Relaxed structures: LiPd2Sn

In LiPd2Sn, every Li atom was replaced by Cu or Hf. Each began in the structure of LiPd2Sn, and the atoms and the lattice relaxed within its symmetry.

LiPd2Sn (Fm-3m), relaxed in optB86b-vdW (VASP):
{"group": "Fm-3m", "cell": {"a": 6.3}, "sites": [["Li", "4a", 0, 0, 0], ["Pd", "8c", 0.25, 0.25, 0.25], ["Sn", "4b", 0, 0, 0.5]]}

LiPd2Sn (Fm-3m), relaxed in MS2 (GPAW):
{"group": "Fm-3m", "cell": {"a": 6.259}, "sites": [["Li", "4a", 0, 0, 0], ["Pd", "8c", 0.25, 0.25, 0.25], ["Sn", "4b", 0, 0, 0.5]]}

LiPd2Sn (Fm-3m), relaxed in HISS+SOC (our DFT code):
{"group": "Fm-3m", "cell": {"a": 6.277}, "sites": [["Li", "4a", 0, 0, 0], ["Pd", "8c", 0.25, 0.25, 0.25], ["Sn", "4b", 0, 0, 0.5]]}

CuPd2Sn (Fm-3m), unstable to distortion according to a learned potential, relaxed in MS2 (GPAW):
{"group": "Fm-3m", "cell": {"a": 6.231}, "sites": [["Cu", "4a", 0, 0, 0], ["Pd", "8c", 0.25, 0.25, 0.25], ["Sn", "4b", 0, 0, 0.5]]}

CuPd2Sn (Fm-3m), unstable to distortion according to a learned potential, relaxed in HSE06 (our DFT code):
{"group": "Fm-3m", "cell": {"a": 6.276}, "sites": [["Cu", "4a", 0, 0, 0], ["Pd", "8c", 0.25, 0.25, 0.25], ["Sn", "4b", 0, 0, 0.5]]}

CuPd2Sn (Fm-3m), unstable to distortion according to a learned potential, relaxed in HISS+SOC (our DFT code):
{"group": "Fm-3m", "cell": {"a": 6.259}, "sites": [["Cu", "4a", 0, 0, 0], ["Pd", "8c", 0.25, 0.25, 0.25], ["Sn", "4b", 0, 0, 0.5]]}

HfPd2Sn (Fm-3m), relaxed in optB86b-vdW (VASP):
{"group": "Fm-3m", "cell": {"a": 6.556}, "sites": [["Hf", "4a", 0, 0, 0], ["Pd", "8c", 0.25, 0.25, 0.25], ["Sn", "4b", 0, 0, 0.5]]}

HfPd2Sn (Fm-3m), relaxed in MS2 (GPAW):
{"group": "Fm-3m", "cell": {"a": 6.52}, "sites": [["Hf", "4a", 0, 0, 0], ["Pd", "8c", 0.25, 0.25, 0.25], ["Sn", "4b", 0, 0, 0.5]]}

HfPd2Sn (Fm-3m), relaxed in HISS+SOC (our DFT code):
{"group": "Fm-3m", "cell": {"a": 6.542}, "sites": [["Hf", "4a", 0, 0, 0], ["Pd", "8c", 0.25, 0.25, 0.25], ["Sn", "4b", 0, 0, 0.5]]}

HfPd2Sn (Fm-3m), held on the lattice of LiPd2Sn, relaxed in r2SCAN (our DFT code):
{"group": "Fm-3m", "cell": {"a": 6.294}, "sites": [["Hf", "4a", 0, 0, 0], ["Pd", "8c", 0.25, 0.25, 0.25], ["Sn", "4b", 0, 0, 0.5]]}

HfPd2Sn (Fm-3m), held on the lattice of LiPd2Sn, relaxed in PBEsol (GPAW):
{"group": "Fm-3m", "cell": {"a": 6.259}, "sites": [["Hf", "4a", 0, 0, 0], ["Pd", "8c", 0.25, 0.25, 0.25], ["Sn", "4b", 0, 0, 0.5]]}

HfPd2Sn (Fm-3m), held on the lattice of LiPd2Sn, relaxed in BEEF-vdW (VASP):
{"group": "Fm-3m", "cell": {"a": 6.395}, "sites": [["Hf", "4a", 0, 0, 0], ["Pd", "8c", 0.25, 0.25, 0.25], ["Sn", "4b", 0, 0, 0.5]]}

HfPd2Sn (Fm-3m), held on the lattice of LiPd2Sn, relaxed in MS2 (GPAW):
{"group": "Fm-3m", "cell": {"a": 6.259}, "sites": [["Hf", "4a", 0, 0, 0], ["Pd", "8c", 0.25, 0.25, 0.25], ["Sn", "4b", 0, 0, 0.5]]}

HfPd2Sn (Fm-3m), held on the lattice of LiPd2Sn, relaxed in HSE06 (our DFT code):
{"group": "Fm-3m", "cell": {"a": 6.289}, "sites": [["Hf", "4a", 0, 0, 0], ["Pd", "8c", 0.25, 0.25, 0.25], ["Sn", "4b", 0, 0, 0.5]]}

HfPd2Sn (Fm-3m), held on the lattice of LiPd2Sn, relaxed in HISS+SOC (our DFT code):
{"group": "Fm-3m", "cell": {"a": 6.277}, "sites": [["Hf", "4a", 0, 0, 0], ["Pd", "8c", 0.25, 0.25, 0.25], ["Sn", "4b", 0, 0, 0.5]]}
